Relaxed point defects in Al4SbAs3 (P-43m)

Each is one defect in a periodic cell, named by the atoms that it adds and removes. Nearby atoms may have rearranged, and its site needn't be the most stable one. Unless it was free, the lattice is the bulk crystal's, which may come from another functional.

Mn in place of one Al atom (Al23As18MnSb6, charge -1, atomic moments summing to 4.4 μB), loosely relaxed in r2SCAN+rVV10:
48
Lattice="-5.7898 -5.7898 5.7898 -5.7898 5.7898 5.7898 -5.7898 0 -11.5796" pbc="T T T"
Al -7.301 1.525 -7.289
As -8.661 -2.856 -5.852
Sb -11.548 -5.758 -5.762
Sb -5.773 0.011 -5.811
As -8.695 2.893 -5.781
Al -13.098 -1.487 -4.265
Al -7.291 -1.496 -4.334
Al -10.082 1.498 -4.293
Mn -10.001 -4.216 -4.216
As -11.637 -2.862 -2.871
As -5.807 -2.896 -2.9
As -8.694 -0.017 -2.903
As -2.888 -0.011 -2.898
As -11.57 2.894 -2.908
As -5.774 2.869 -2.897
Al -7.295 -4.329 -1.507
Al -10.124 -1.499 -1.502
Al -4.295 -1.509 -1.51
Al -13.078 1.528 -1.51
Al -7.296 1.48 -1.509
Al -10.059 4.268 -1.496
As -8.689 -2.899 -0.02
Sb -11.598 0.012 0.013
Sb -5.786 -0.003 0
As -8.68 2.868 0.015
Al -10.062 -4.3 1.491
Al -13.075 -1.519 1.519
Al -7.299 -1.508 1.488
Al -10.089 1.493 1.513
Al -4.28 1.511 1.493
Al -7.283 4.278 1.5
As -5.802 -2.887 2.891
As -14.444 -0.066 2.927
As -8.686 -0.006 2.895
As -2.889 0.017 2.876
As -5.784 2.891 2.897
Al -7.272 -4.315 4.302
Al -10.079 -1.512 4.288
Al -4.27 -1.487 4.265
Al -7.286 1.495 4.291
Al -4.308 4.308 4.308
As -8.678 -2.89 5.782
Sb -11.563 -0.004 5.801
Sb -5.792 -0.014 5.787
As -8.685 2.896 5.785
Al -10.08 1.513 7.3
Al -7.27 4.308 7.266
As -8.698 0.02 8.691

Mn in place of one Al atom (Al23As18MnSb6, charge +1, atomic moments summing to 3.2 μB), loosely relaxed in r2SCAN+rVV10:
48
Lattice="-5.7898 -5.7898 5.7898 -5.7898 5.7898 5.7898 -5.7898 0 -11.5796" pbc="T T T"
Al -7.286 -1.472 -10.039
Al -7.352 1.485 -7.241
As -8.633 -2.948 -5.846
Sb -5.79 -0.013 -5.802
As -8.706 2.893 -5.766
Sb -11.512 -5.696 -5.705
Al -7.279 -1.529 -4.281
Al -10.083 1.474 -4.295
Mn -10.003 -4.133 -4.196
As -11.673 -2.945 -2.891
As -8.687 -0.031 -2.908
As -2.863 -0.01 -2.868
As -11.558 2.897 -2.921
As -5.79 2.875 -2.901
Al -13.033 1.479 -1.563
Al -7.282 -4.257 -1.524
Al -15.834 -1.46 -1.469
Al -10.073 -1.546 -1.524
Al -4.28 -1.489 -1.487
Al -7.294 1.483 -1.511
Al -10.084 4.285 -1.517
As -8.694 -2.921 -0.005
Sb -11.568 -0.021 -0.034
Sb -5.795 0.007 0.012
As -8.669 2.902 -0.017
Al -10.067 -4.312 1.52
Al -13.047 -1.528 1.474
Al -7.309 -1.498 1.489
Al -10.064 1.492 1.475
Al -4.309 1.512 1.531
Al -7.28 4.292 1.504
As -5.811 -2.901 2.876
As -14.455 -0.011 2.852
As -8.685 0.004 2.891
As -2.918 -0.005 2.917
As -11.545 2.896 2.888
As -5.789 2.934 2.939
Al -7.299 -4.246 4.308
Al -10.084 -1.504 4.267
Al -4.319 -1.533 4.282
Al -7.286 1.499 4.297
As -8.725 -2.894 5.793
Sb -11.587 -0.002 5.764
Sb -5.799 -0.033 5.797
As -8.65 2.927 5.793
Al -7.341 -1.505 7.279
Al -10.083 1.531 7.265
As -8.704 0.018 8.663

Mn in place of one Al atom (Al23As18MnSb6, charge +2, atomic moments summing to 2.9 μB), relaxed in HSE06:
48
Lattice="-5.7898 -5.7898 5.7898 -5.7898 5.7898 5.7898 -5.7898 0 -11.5796" pbc="T T T"
Al -7.281 -1.484 -10.052
Al -7.343 1.466 -7.262
As -8.628 -2.839 -5.897
Sb -5.789 -0.024 -5.814
As -8.707 2.882 -5.784
Sb -11.505 -5.698 -5.716
Al -10.091 1.474 -4.305
Mn -9.942 -4.152 -4.152
Al -7.283 -1.507 -4.245
As -8.68 0.001 -2.899
As -2.862 -0.01 -2.868
As -11.567 2.889 -2.923
As -5.773 2.861 -2.897
As -11.687 -2.844 -2.849
Al -13.06 1.475 -1.565
Al -7.284 -4.249 -1.503
Al -15.843 -1.484 -1.485
Al -10.024 -1.515 -1.504
Al -4.275 -1.488 -1.49
Al -7.282 1.496 -1.499
Al -10.092 4.226 -1.479
As -8.696 -2.922 0.01
Sb -11.606 -0.032 -0.032
Sb -5.8 -0.009 0.001
As -8.67 2.874 0.011
Al -10.071 -4.329 1.526
Al -13.046 -1.572 1.477
Al -7.305 -1.496 1.496
Al -10.062 1.473 1.484
Al -4.314 1.519 1.499
Al -7.291 4.289 1.508
As -5.811 -2.899 2.874
As -14.409 -0.097 2.942
As -8.69 -0.006 2.892
As -2.91 0.011 2.871
As -11.556 2.881 2.885
As -5.793 2.923 2.922
Al -4.34 -1.478 4.237
Al -7.287 -4.251 4.306
Al -10.083 -1.504 4.266
Al -7.293 1.502 4.286
As -8.715 -2.895 5.784
Sb -11.59 -0.017 5.772
Sb -5.805 -0.012 5.78
As -8.655 2.921 5.784
Al -7.348 -1.471 7.252
Al -10.097 1.541 7.256
As -8.733 0.023 8.659

Mn in place of one Al atom (Al23As18MnSb6, charge +1, atomic moments summing to 3.4 μB), relaxed in HSE06:
48
Lattice="-5.7898 -5.7898 5.7898 -5.7898 5.7898 5.7898 -5.7898 0 -11.5796" pbc="T T T"
Al -7.288 -1.481 -10.04
Al -7.344 1.488 -7.247
As -8.606 -2.899 -5.886
Sb -11.552 -5.744 -5.755
Sb -5.783 -0.009 -5.81
As -8.702 2.887 -5.765
Al -7.275 -1.515 -4.285
Al -10.083 1.472 -4.301
Mn -10.001 -4.142 -4.194
As -11.699 -2.904 -2.865
As -8.693 -0.032 -2.908
As -2.863 -0.01 -2.873
As -11.555 2.889 -2.924
As -5.779 2.861 -2.902
Al -13.031 1.479 -1.559
Al -7.279 -4.246 -1.51
Al -15.832 -1.474 -1.477
Al -10.097 -1.527 -1.514
Al -4.283 -1.483 -1.483
Al -7.294 1.476 -1.511
Al -10.087 4.264 -1.501
As -8.702 -2.908 -0.007
Sb -11.577 -0.008 -0.016
Sb -5.793 0.008 0.009
As -8.671 2.885 -0.005
Al -10.063 -4.319 1.511
Al -13.033 -1.542 1.476
Al -7.309 -1.488 1.486
Al -10.073 1.487 1.488
Al -4.304 1.512 1.509
Al -7.281 4.288 1.501
As -5.814 -2.889 2.875
As -14.402 -0.069 2.912
As -8.687 0.007 2.897
As -2.913 0.005 2.901
As -11.55 2.903 2.892
As -5.786 2.922 2.927
Al -7.296 -4.245 4.304
Al -10.088 -1.503 4.269
Al -4.318 -1.511 4.272
Al -7.279 1.495 4.303
As -8.716 -2.884 5.788
Sb -11.588 -0.005 5.77
Sb -5.797 -0.03 5.797
As -8.66 2.919 5.793
Al -7.336 -1.492 7.283
Al -10.095 1.532 7.271
As -8.713 0.024 8.664

Mn in place of one Al atom (Al23As18MnSb6, atomic moments summing to 3.9 μB), relaxed in HSE06:
48
Lattice="-5.7898 -5.7898 5.7898 -5.7898 5.7898 5.7898 -5.7898 0 -11.5796" pbc="T T T"
Al -7.278 -1.485 -10.035
Al -7.316 1.502 -7.262
As -8.674 -2.884 -5.897
Sb -11.567 -5.757 -5.768
Sb -5.77 -0.005 -5.801
As -8.686 2.887 -5.763
Al -7.303 -1.518 -4.331
Al -10.08 1.484 -4.291
Mn -9.979 -4.192 -4.195
As -11.692 -2.895 -2.9
As -5.806 -2.896 -2.899
As -8.688 -0.028 -2.907
As -2.87 -0.005 -2.874
As -11.55 2.892 -2.9
As -5.764 2.858 -2.895
Al -7.304 -4.321 -1.522
Al -15.819 -1.477 -1.477
Al -10.108 -1.527 -1.528
Al -4.293 -1.503 -1.502
Al -13.056 1.51 -1.532
Al -7.295 1.484 -1.51
Al -10.05 4.253 -1.476
As -8.69 -2.905 -0.027
Sb -11.589 -0.011 -0.005
Sb -5.79 0.003 0.004
As -8.67 2.864 0.029
Al -10.054 -4.305 1.496
Al -13.048 -1.54 1.516
Al -7.312 -1.5 1.483
Al -10.09 1.487 1.508
Al -4.293 1.522 1.501
Al -7.279 4.288 1.509
As -5.803 -2.874 2.878
As -14.456 -0.098 2.902
As -8.688 0.002 2.897
As -2.902 0.028 2.889
As -5.78 2.921 2.926
Al -7.286 -4.246 4.297
Al -10.086 -1.501 4.278
Al -4.29 -1.48 4.254
Al -7.289 1.506 4.296
As -8.701 -2.877 5.786
Sb -11.574 0.002 5.791
Sb -5.794 -0.008 5.784
As -8.667 2.92 5.796
Al -7.327 -1.474 7.288
Al -10.087 1.523 7.286
As -8.693 0.03 8.677

Mn in place of one Al atom (Al23As18MnSb6, charge -1, atomic moments summing to 4.5 μB), relaxed in HSE06:
48
Lattice="-5.7898 -5.7898 5.7898 -5.7898 5.7898 5.7898 -5.7898 0 -11.5796" pbc="T T T"
Al -7.305 1.527 -7.287
As -8.649 -2.845 -5.865
Sb -11.56 -5.773 -5.776
Sb -5.775 0.011 -5.811
As -8.697 2.897 -5.778
Al -13.101 -1.479 -4.263
Al -7.292 -1.494 -4.333
Al -10.08 1.499 -4.292
Mn -10.015 -4.224 -4.229
As -5.81 -2.892 -2.894
As -11.651 -2.847 -2.859
As -14.489 0.022 -2.878
As -8.691 -0.014 -2.901
As -2.894 -0.007 -2.907
As -11.566 2.899 -2.911
As -5.767 2.865 -2.899
Al -7.295 -4.329 -1.504
Al -10.123 -1.495 -1.502
Al -4.288 -1.511 -1.512
Al -13.069 1.531 -1.511
Al -7.296 1.488 -1.509
Al -10.055 4.267 -1.493
As -8.683 -2.889 -0.021
Sb -11.593 0.014 0.02
Sb -5.787 -0.007 -0.008
As -8.685 2.864 0.022
Al -10.059 -4.297 1.48
Al -13.071 -1.522 1.524
Al -7.294 -1.507 1.494
Al -10.09 1.495 1.525
Al -4.278 1.506 1.48
Al -7.286 4.274 1.503
As -5.8 -2.887 2.9
As -14.434 -0.074 2.936
As -8.686 -0.009 2.9
As -2.886 0.021 2.868
As -5.781 2.88 2.887
Al -7.275 -4.321 4.298
Al -10.079 -1.513 4.292
Al -4.266 -1.479 4.262
Al -7.288 1.497 4.292
Al -4.313 4.3 4.304
As -8.671 -2.89 5.78
Sb -11.567 -0.003 5.806
Sb -5.791 -0.011 5.787
As -8.694 2.885 5.791
Al -10.084 1.507 7.308
Al -7.274 4.303 7.261

Mn in place of one Al atom (Al23As18MnSb6, charge +4, atomic moments summing to 2.9 μB), relaxed in HSE06:
48
Lattice="-5.7898 -5.7898 5.7898 -5.7898 5.7898 5.7898 -5.7898 0 -11.5796" pbc="T T T"
Al -7.368 1.486 -7.274
As -8.594 -2.82 -5.907
Sb -5.811 -0.026 -5.845
As -8.717 2.898 -5.788
Sb -11.451 -5.64 -5.695
Al -4.309 1.44 -4.262
Al -10.09 1.505 -4.317
Al -7.262 -1.508 -4.232
Mn -9.885 -4.113 -4.12
As -11.556 2.927 -2.957
As -8.699 -0.032 -2.904
As -2.878 -0.021 -2.882
As -5.781 2.835 -2.888
As -11.694 -2.855 -2.838
Al -13.046 1.516 -1.579
Al -7.267 -4.257 -1.505
Al -15.84 -1.458 -1.496
Al -10.036 -1.534 -1.495
Al -4.265 -1.509 -1.503
Al -7.334 1.5 -1.5
Al -10.081 4.239 -1.484
As -8.712 -2.965 0.003
Sb -5.792 -0.059 0.014
Sb -11.606 -0.032 -0.036
As -8.676 2.876 0.018
Al -13.058 -1.573 1.483
Al -7.369 -1.543 1.507
Al -1.519 -1.449 1.511
Al -10.041 1.475 1.491
Al -4.345 1.551 1.509
Al -7.298 4.293 1.504
As -5.764 -2.913 2.887
As -8.687 -0.032 2.907
As -2.934 0.021 2.854
As -11.547 2.862 2.879
As -5.802 2.942 2.932
As -14.383 -0.11 2.961
Al -7.352 -4.237 4.279
Al -10.096 -1.518 4.261
Al -4.303 -1.471 4.252
Al -7.281 1.523 4.292
As -8.731 -2.901 5.794
Sb -11.564 -0.038 5.793
Sb -5.809 -0.045 5.782
As -8.643 2.928 5.775
Al -10.063 1.545 7.244
Al -7.346 -1.489 7.268
As -8.708 0.022 8.658

Mn in place of one Al atom (Al23As18MnSb6, charge -2, atomic moments summing to 4.3 μB), loosely relaxed in HSE06:
48
Lattice="-5.7898 -5.7898 5.7898 -5.7898 5.7898 5.7898 -5.7898 0 -11.5796" pbc="T T T"
Al -7.312 1.506 -7.276
As -8.639 -2.86 -5.896
Sb -11.568 -0.007 -5.78
Sb -5.776 0 -5.793
As -8.701 2.895 -5.79
Sb -11.524 -5.726 -5.741
Al -7.317 -1.533 -4.321
Al -10.058 1.519 -4.27
Mn -9.949 -4.158 -4.161
As -11.687 -2.862 -2.854
As -5.798 -2.89 -2.899
As -8.687 -0.017 -2.9
As -2.888 -0.01 -2.898
As -11.577 2.896 -2.912
As -5.754 2.868 -2.904
Al -7.343 -4.288 -1.552
Al -10.107 -1.539 -1.535
Al -4.282 -1.515 -1.509
Al -13.057 1.508 -1.518
Al -7.317 1.524 -1.533
Al -10.057 4.245 -1.493
As -8.687 -2.889 -0.009
Sb -11.574 -0.004 0.014
Sb -5.809 -0.004 -0.024
As -8.685 2.866 0.033
Al -10.05 -4.294 1.49
Al -13.073 -1.543 1.52
Al -7.296 -1.513 1.503
Al -1.473 -1.466 1.466
Al -10.085 1.498 1.526
Al -4.295 1.499 1.477
Al -7.283 4.281 1.501
As -5.797 -2.893 2.9
As -14.435 -0.104 2.936
As -8.682 -0.009 2.904
As -2.896 0.019 2.862
As -5.782 2.892 2.893
Al -7.273 -4.329 4.306
Al -10.08 -1.51 4.293
Al -4.268 -1.48 4.258
Al -7.286 1.492 4.292
As -8.681 -2.892 5.784
Sb -11.591 0.014 5.776
As -8.682 2.892 5.796
Al -7.32 -1.478 7.312
Al -10.093 1.498 7.289
As -8.708 0.021 8.688
Al -10.11 -1.469 10.101

Mo in place of one Al atom (Al23As18MoSb6, charge +3), loosely relaxed in r2SCAN+rVV10:
48
Lattice="-5.7898 -5.7898 5.7898 -5.7898 5.7898 5.7898 -5.7898 0 -11.5796" pbc="T T T"
Al -7.334 -1.519 -10.031
Al -7.351 1.448 -7.241
As -8.706 -2.909 -5.826
Sb -5.798 -0.011 -5.785
As -8.706 2.888 -5.779
Sb -11.465 -5.676 -5.678
Al -10.086 1.477 -4.285
Mo -9.974 -4.208 -4.196
Al -7.275 -1.488 -4.221
As -11.594 -2.928 -2.912
As -8.672 0.016 -2.887
As -2.876 -0.01 -2.869
As -11.574 2.904 -2.916
As -5.77 2.877 -2.889
Al -13.053 1.453 -1.57
Al -7.257 -4.245 -1.498
Al -15.82 -1.523 -1.531
Al -9.983 -1.496 -1.477
Al -4.296 -1.485 -1.496
Al -7.279 1.508 -1.488
Al -10.119 4.229 -1.45
As -8.675 -2.928 0.015
Sb -11.576 -0.02 -0.036
Sb -5.801 -0.006 0.011
As -8.664 2.895 0.01
Al -10.068 -4.309 1.525
Al -13.015 -1.57 1.454
Al -7.307 -1.497 1.505
Al -10.057 1.485 1.483
Al -4.334 1.521 1.51
Al -7.292 4.308 1.505
As -5.783 -2.918 2.882
As -14.482 -0.06 2.875
As -8.681 0.002 2.892
As -2.911 0.019 2.876
As -11.554 2.886 2.879
As -5.812 2.93 2.92
Al -4.356 -1.459 4.233
Al -7.331 -4.231 4.263
Al -10.065 -1.497 4.264
Al -7.305 1.512 4.279
As -8.708 -2.907 5.804
Sb -11.583 -0.027 5.759
Sb -5.802 0.012 5.783
As -8.668 2.928 5.77
Al -7.341 -1.463 7.234
Al -10.09 1.522 7.235
As -8.723 0.014 8.655

Mo in place of one Al atom (Al23As18MoSb6, charge +1, atomic moments summing to 1.7 μB), loosely relaxed in r2SCAN+rVV10:
48
Lattice="-5.7898 -5.7898 5.7898 -5.7898 5.7898 5.7898 -5.7898 0 -11.5796" pbc="T T T"
Al -7.294 -1.502 -10.054
Al -7.322 1.464 -7.266
Sb -11.543 -5.755 -5.756
As -8.657 -2.866 -5.838
Sb -5.772 -0.002 -5.792
As -8.693 2.879 -5.791
Al -7.273 -1.485 -4.266
Al -10.082 1.481 -4.294
Mo -9.998 -4.223 -4.224
As -11.619 -2.878 -2.88
As -8.682 0.003 -2.893
As -2.875 -0.006 -2.874
As -11.577 2.885 -2.907
As -5.782 2.879 -2.894
Al -7.272 -4.269 -1.49
Al -15.845 -1.504 -1.503
Al -10.05 -1.496 -1.489
Al -4.289 -1.489 -1.493
Al -13.065 1.468 -1.546
Al -7.286 1.498 -1.497
Al -10.099 4.24 -1.476
As -8.685 -2.906 0.004
Sb -11.584 -0.004 -0.008
Sb -5.794 0.005 0.007
As -8.673 2.886 0.01
Al -10.061 -4.299 1.516
Al -13.05 -1.551 1.471
Al -7.301 -1.494 1.495
Al -10.076 1.494 1.499
Al -4.306 1.515 1.507
Al -7.287 4.298 1.505
As -5.802 -2.9 2.874
As -14.448 -0.051 2.914
As -8.687 0.003 2.893
As -2.904 0.004 2.885
As -11.569 2.897 2.894
As -5.797 2.914 2.911
Al -4.331 -1.486 4.246
Al -7.294 -4.259 4.291
Al -10.081 -1.497 4.274
Al -7.297 1.507 4.284
As -8.709 -2.897 5.782
Sb -11.578 -0.008 5.782
Sb -5.8 -0.002 5.78
As -8.67 2.915 5.783
Al -7.331 -1.486 7.254
Al -10.082 1.517 7.267
As -8.706 0.004 8.667

Mo in place of one Al atom (Al23As18MoSb6, charge -1, atomic moments summing to 1.5 μB), loosely relaxed in r2SCAN+rVV10:
48
Lattice="-5.7898 -5.7898 5.7898 -5.7898 5.7898 5.7898 -5.7898 0 -11.5796" pbc="T T T"
Al -7.264 -1.473 -10.101
Al -10.054 -1.539 -7.297
Al -7.352 1.49 -7.262
As -8.633 -2.941 -5.826
Sb -11.574 -0.038 -5.791
Sb -5.764 0.015 -5.815
As -8.712 2.889 -5.774
Sb -11.497 -5.704 -5.711
Al -7.275 -1.504 -4.345
Al -10.079 1.487 -4.292
Mo -10.038 -4.141 -4.136
As -5.784 -2.877 -2.901
As -8.679 -0.025 -2.913
As -2.865 -0.014 -2.88
As -11.555 2.898 -2.926
As -5.763 2.852 -2.906
As -11.723 -2.845 -2.811
Al -13.055 1.519 -1.552
Al -7.3 -4.295 -1.54
Al -15.884 -1.467 -1.472
Al -10.108 -1.496 -1.503
Al -4.28 -1.505 -1.497
Al -7.293 1.479 -1.516
Al -10.063 4.283 -1.523
As -8.68 -2.897 -0.022
Sb -11.59 0.017 -0.003
Sb -5.783 0.002 0.003
As -8.68 2.881 -0.003
Al -10.04 -4.31 1.491
Al -13.046 -1.546 1.487
Al -7.298 -1.503 1.488
Al -10.086 1.501 1.502
Al -4.288 1.507 1.512
Al -7.283 4.276 1.497
As -5.811 -2.893 2.888
As -14.433 -0.052 2.857
As -8.689 -0.003 2.892
As -2.903 -0.009 2.887
As -5.791 2.898 2.91
Al -7.266 -4.299 4.32
Al -10.09 -1.508 4.279
Al -7.283 1.482 4.299
As -8.705 -2.895 5.779
Sb -11.59 0.003 5.776
As -8.674 2.894 5.791
Al -7.35 -1.482 7.298
Al -10.093 1.513 7.287
As -8.714 0.028 8.689

Mo in place of one Al atom (Al23As18MoSb6, charge -3, atomic moments summing to 2.9 μB), loosely relaxed in r2SCAN+rVV10:
48
Lattice="-5.7898 -5.7898 5.7898 -5.7898 5.7898 5.7898 -5.7898 0 -11.5796" pbc="T T T"
Al -7.222 -1.436 -10.089
Al -10.044 -1.536 -7.287
Al -7.361 1.475 -7.274
As -8.586 -2.886 -5.877
Sb -11.58 -0.027 -5.78
Sb -5.723 0.015 -5.835
As -8.731 2.866 -5.795
Sb -11.412 -5.595 -5.584
Al -7.266 -1.515 -4.337
Al -10.073 1.494 -4.269
Mo -9.744 -3.945 -3.81
As -11.872 -2.858 -2.885
As -8.633 0.005 -2.928
As -5.754 2.843 -2.897
As -11.591 2.859 -2.902
As -2.853 -0.025 -2.843
Al -7.726 -4.02 -1.844
Al -9.818 -1.931 -1.833
Al -4.278 -1.527 -1.494
Al -13.036 1.441 -1.5
Al -7.298 1.505 -1.503
Al -10.044 4.2 -1.504
Al -15.923 -1.424 -1.423
Sb -11.422 -0.176 -0.189
Sb -5.8 -0.008 0.021
As -8.68 2.844 0.059
As -8.652 -2.862 0.169
Al -12.973 -1.58 1.4
Al -10.022 -4.323 1.541
Al -10.138 1.422 1.462
Al -4.299 1.528 1.518
Al -7.26 4.335 1.455
Al -7.289 -1.469 1.607
As -5.803 -2.898 2.94
As -14.393 -0.289 2.857
As -8.711 0.03 2.948
As -2.929 -0.015 2.881
As -11.547 2.905 2.861
As -5.8 2.944 2.912
Al -10.171 -1.456 4.315
Al -7.293 1.523 4.313
Al -7.255 -4.317 4.385
Sb -11.761 0.16 5.624
As -8.753 -2.864 5.77
As -8.667 2.919 5.831
Al -10.173 1.498 7.244
Al -7.417 -1.443 7.292
As -8.778 0.055 8.678

Mo in place of one Al atom (Al23As18MoSb6, charge -2, atomic moments summing to 3.4 μB), loosely relaxed in r2SCAN+rVV10:
48
Lattice="-5.7898 -5.7898 5.7898 -5.7898 5.7898 5.7898 -5.7898 0 -11.5796" pbc="T T T"
Al -7.221 -1.433 -10.116
Al -7.359 1.47 -7.263
As -8.634 -2.87 -5.972
Sb -5.799 -0.038 -5.791
As -8.732 2.87 -5.793
Sb -11.409 -5.596 -5.614
Al -7.363 -1.584 -4.324
Al -10.092 1.484 -4.298
Mo -9.748 -3.954 -3.915
As -11.817 -2.868 -2.86
As -8.695 -0.021 -2.919
As -2.859 -0.021 -2.876
As -5.76 2.83 -2.913
As -11.581 2.869 -2.93
Al -7.447 -4.278 -1.661
Al -10.085 -1.644 -1.636
Al -13.062 1.474 -1.561
Al -4.288 -1.519 -1.517
Al -7.309 1.48 -1.522
Al -10.084 4.205 -1.476
Al -15.912 -1.428 -1.433
Sb -11.555 -0.062 -0.065
As -8.708 -2.919 -0.005
Sb -5.803 -0.012 -0.005
As -8.681 2.839 0.039
Al -10.052 -4.344 1.492
Al -13.038 -1.586 1.462
Al -7.328 -1.516 1.486
Al -10.11 1.452 1.492
Al -4.301 1.525 1.492
Al -7.273 4.291 1.478
As -2.918 0.007 2.849
As -5.833 -2.897 2.871
As -14.431 -0.243 2.913
As -8.697 -0.01 2.9
As -11.581 2.882 2.87
As -5.789 2.924 2.913
Al -4.29 -1.504 4.217
Al -7.241 -4.323 4.348
Al -10.122 -1.503 4.275
Al -7.288 1.494 4.289
Sb -11.639 0.054 5.716
As -8.723 -2.89 5.753
Sb -5.799 -0.044 5.779
As -8.659 2.92 5.789
Al -7.388 -1.478 7.285
Al -10.117 1.521 7.255
As -8.755 0.029 8.659

Mo in place of one Al atom (Al23As18MoSb6, atomic moments summing to 2.4 μB), loosely relaxed in r2SCAN+rVV10:
48
Lattice="-5.7898 -5.7898 5.7898 -5.7898 5.7898 5.7898 -5.7898 0 -11.5796" pbc="T T T"
Al -7.27 -1.471 -10.07
Al -7.381 1.472 -7.22
As -8.579 -2.923 -5.906
Sb -5.772 0 -5.807
As -8.72 2.895 -5.753
Sb -11.515 -5.709 -5.722
Al -7.268 -1.515 -4.316
Al -10.083 1.475 -4.291
Mo -10.023 -4.075 -4.185
As -8.688 -0.038 -2.909
As -2.868 -0.013 -2.879
As -11.545 2.901 -2.932
As -5.781 2.866 -2.904
As -11.753 -2.878 -2.789
Al -13.011 1.479 -1.588
Al -7.286 -4.298 -1.522
Al -15.859 -1.467 -1.469
Al -10.094 -1.521 -1.494
Al -4.28 -1.499 -1.495
Al -7.293 1.475 -1.514
Al -10.066 4.283 -1.516
As -8.683 -2.915 -0.012
Sb -11.572 0.004 -0.006
Sb -5.787 -0.001 0.005
As -8.67 2.888 -0.009
Al -10.057 -4.31 1.504
Al -13.051 -1.529 1.487
Al -7.305 -1.501 1.487
Al -10.072 1.502 1.496
Al -4.3 1.51 1.516
Al -7.278 4.281 1.503
As -5.812 -2.897 2.878
As -14.457 -0.025 2.855
As -8.686 0 2.893
As -2.914 -0.006 2.897
As -11.567 2.898 2.894
As -5.786 2.913 2.927
Al -7.282 -4.279 4.308
Al -10.087 -1.508 4.274
Al -4.297 -1.528 4.269
Al -7.284 1.49 4.298
As -8.711 -2.897 5.782
Sb -11.58 -0.007 5.779
Sb -5.795 -0.037 5.792
As -8.66 2.912 5.793
Al -7.35 -1.495 7.287
Al -10.088 1.521 7.275
As -8.71 0.02 8.672

Mo in place of one Al atom (Al23As18MoSb6, charge +2, atomic moments summing to 1 μB), loosely relaxed in r2SCAN+rVV10:
48
Lattice="-5.7898 -5.7898 5.7898 -5.7898 5.7898 5.7898 -5.7898 0 -11.5796" pbc="T T T"
Al -7.328 1.466 -7.274
As -8.689 -2.872 -5.838
Sb -5.784 -0.001 -5.801
As -8.699 2.883 -5.802
Sb -11.49 -5.739 -5.713
Al -7.277 -1.482 -4.253
Al -10.082 1.477 -4.301
Mo -9.958 -4.232 -4.21
As -11.569 -2.886 -2.901
As -8.679 0.01 -2.894
As -2.877 -0.017 -2.869
As -11.581 2.898 -2.927
As -5.777 2.871 -2.896
Al -13.064 1.466 -1.567
Al -7.275 -4.253 -1.505
Al -15.839 -1.504 -1.526
Al -10.023 -1.492 -1.484
Al -4.297 -1.496 -1.495
Al -7.285 1.497 -1.495
Al -10.119 4.217 -1.458
As -8.686 -2.919 0.007
Sb -11.582 -0.002 -0.027
Sb -5.802 -0.013 0.008
As -8.672 2.882 0.009
Al -13.024 -1.572 1.447
Al -10.064 -4.312 1.518
Al -7.31 -1.507 1.503
Al -1.54 -1.496 1.532
Al -10.07 1.486 1.491
Al -4.327 1.512 1.506
Al -7.293 4.295 1.503
As -5.797 -2.922 2.876
As -14.473 -0.092 2.89
As -8.689 -0.003 2.891
As -2.919 0.014 2.884
As -11.567 2.892 2.878
As -5.805 2.918 2.912
Al -4.351 -1.477 4.235
Al -7.321 -4.247 4.281
Al -10.076 -1.505 4.265
Al -7.306 1.508 4.277
As -8.716 -2.906 5.794
Sb -11.59 -0.024 5.759
Sb -5.808 -0.002 5.779
As -8.673 2.918 5.777
Al -7.33 -1.492 7.246
Al -10.09 1.51 7.244
As -8.711 0.005 8.649

Mo in place of one Al atom (Al23As18MoSb6, charge +2, atomic moments summing to 1 μB), loosely relaxed in HSE06:
48
Lattice="-5.7898 -5.7898 5.7898 -5.7898 5.7898 5.7898 -5.7898 0 -11.5796" pbc="T T T"
Al -7.32 1.465 -7.279
As -8.711 -2.884 -5.82
Sb -5.79 -0.002 -5.793
As -8.696 2.883 -5.805
Sb -11.471 -5.735 -5.696
Al -10.084 1.481 -4.3
Mo -9.97 -4.245 -4.226
Al -7.283 -1.492 -4.247
As -11.555 -2.899 -2.927
As -8.682 0.011 -2.897
As -2.873 -0.013 -2.869
As -11.587 2.896 -2.921
As -5.78 2.878 -2.9
Al -13.066 1.461 -1.553
Al -7.286 -4.246 -1.512
Al -15.839 -1.501 -1.523
Al -10.02 -1.502 -1.494
Al -4.294 -1.493 -1.492
Al -7.285 1.499 -1.499
Al -10.125 4.223 -1.46
As -8.685 -2.915 0.01
Sb -11.571 -0.007 -0.028
Sb -5.801 -0.006 0.006
As -8.675 2.885 0.005
Al -13.028 -1.563 1.442
Al -10.065 -4.308 1.519
Al -7.304 -1.504 1.504
Al -1.533 -1.492 1.53
Al -10.068 1.489 1.493
Al -4.323 1.509 1.507
Al -7.292 4.295 1.502
As -5.796 -2.925 2.876
As -14.498 -0.079 2.868
As -8.688 -0.001 2.893
As -2.915 0.01 2.888
As -11.564 2.893 2.882
As -5.802 2.916 2.911
Al -4.354 -1.482 4.239
Al -7.31 -4.251 4.288
Al -10.077 -1.503 4.266
Al -7.303 1.507 4.281
As -8.713 -2.907 5.792
Sb -11.599 -0.015 5.753
Sb -5.806 -0.002 5.783
As -8.672 2.916 5.781
Al -7.329 -1.494 7.244
Al -10.09 1.504 7.245
As -8.707 0.005 8.654
